Relaxed structures: P63/mmc La(0001) on Pm-3m HfRu(110)

5 cells of La(0001) on 4 of HfRu(110), with [1-100] along [001]; the film is strained by −0.9% and −2.9% in the plane and +2.5% along its normal. The learned potential PET-MAD placed the film on the substrate, for up to three pairs of terminations. DFT then relaxed up to 6 Å on each side of the interface, with the rest of the substrate held and the rest of the film rigid, and the same atoms of each slab alone.

The interface (Hf24La20Ru24), relaxed in r2SCAN+rVV10:
68
Lattice="-6.4389 0 0 -3.2194 -9.1059 0 0 0 36" pbc="T T F"
Hf -6.434 -6.831 6.54
Hf -3.214 -6.831 6.54
Hf -6.434 -2.278 6.54
Hf -3.214 -2.278 6.54
Ru -8.043 -4.561 6.763
Ru -4.824 -4.561 6.763
Ru -4.824 -0.008 6.763
Ru -1.604 -0.008 6.763
Hf -6.435 -4.554 8.832
Hf -3.216 -4.554 8.832
Hf -6.435 -0.002 8.832
Hf -3.216 -0.002 8.832
Ru -8.048 -6.832 8.881
Ru -4.829 -6.832 8.881
Ru -4.829 -2.279 8.881
Ru -1.609 -2.279 8.881
Hf -6.439 -6.829 11.166
Hf -3.219 -6.829 11.166
Ru -4.829 -4.553 11.166
Ru -1.61 -4.553 11.166
Hf -6.439 -2.276 11.166
Hf -3.219 -2.276 11.166
Ru -4.829 0 11.166
Ru -1.61 0 11.166
Ru -8.049 -6.829 13.439
Ru -4.83 -6.835 13.435
Hf -6.44 -4.554 13.431
Hf -3.221 -4.553 13.432
Ru -4.831 -2.276 13.443
Ru -1.611 -2.276 13.434
Hf -3.222 -0.001 13.432
Hf -0.001 -0.001 13.434
Ru -8.054 -9.104 15.716
Hf -6.44 -6.838 15.73
Hf -3.226 -6.836 15.732
Ru -4.832 -4.562 15.703
Ru -1.613 -4.546 15.709
Hf -6.454 -2.274 15.732
Hf -3.211 -2.271 15.734
Ru -1.613 -0.006 15.727
Ru -8.054 -6.836 17.912
Ru -4.833 -6.821 17.939
Ru -4.841 -2.282 17.875
Hf -6.442 -4.563 17.993
Hf -3.209 -4.553 18.004
Ru -1.618 -2.296 17.994
Hf -3.214 0 18.036
Hf -0.011 -0.003 18.036
La -4.696 -2.205 20.511
La -7.971 -7.277 20.643
La -4.761 -6.047 20.647
La -1.562 -3.798 20.835
La -1.645 -0.286 21.038
La -5.148 -0.225 23.624
La -5.194 -7.507 23.742
La -8.419 -5.632 23.742
La -5.139 -3.942 23.678
La -2.03 -2.024 23.755
La -7.154 -7.463 26.727
La -3.934 -5.642 26.727
La -7.154 -3.821 26.727
La -3.934 -2 26.727
La -0.715 -0.178 26.727
La -2.894 -7.459 29.561
La -6.114 -5.637 29.561
La -2.894 -3.816 29.561
La -6.114 -1.995 29.561
La -2.894 -0.174 29.561

The strained slab of P63/mmc La(0001) alone (La20), relaxed in r2SCAN+rVV10:
20
Lattice="-6.4389 0 0 -3.2194 -9.1059 0 0 0 22.4" pbc="T T F"
La -4.627 -8.999 6.885
La -7.866 -7.171 6.909
La -4.659 -5.329 6.889
La -1.424 -3.532 6.889
La -4.655 -1.692 6.89
La -2.583 -1.698 9.649
La -9.008 -8.965 9.679
La -5.806 -7.163 9.653
La -2.584 -5.327 9.681
La -5.811 -3.516 9.671
La -7.014 -8.929 12.748
La -3.795 -7.108 12.748
La -7.014 -5.287 12.748
La -3.795 -3.465 12.748
La -7.014 -1.644 12.748
La -9.193 -8.924 15.581
La -5.974 -7.103 15.581
La -2.755 -5.282 15.581
La -5.974 -3.461 15.581
La -2.755 -1.64 15.581
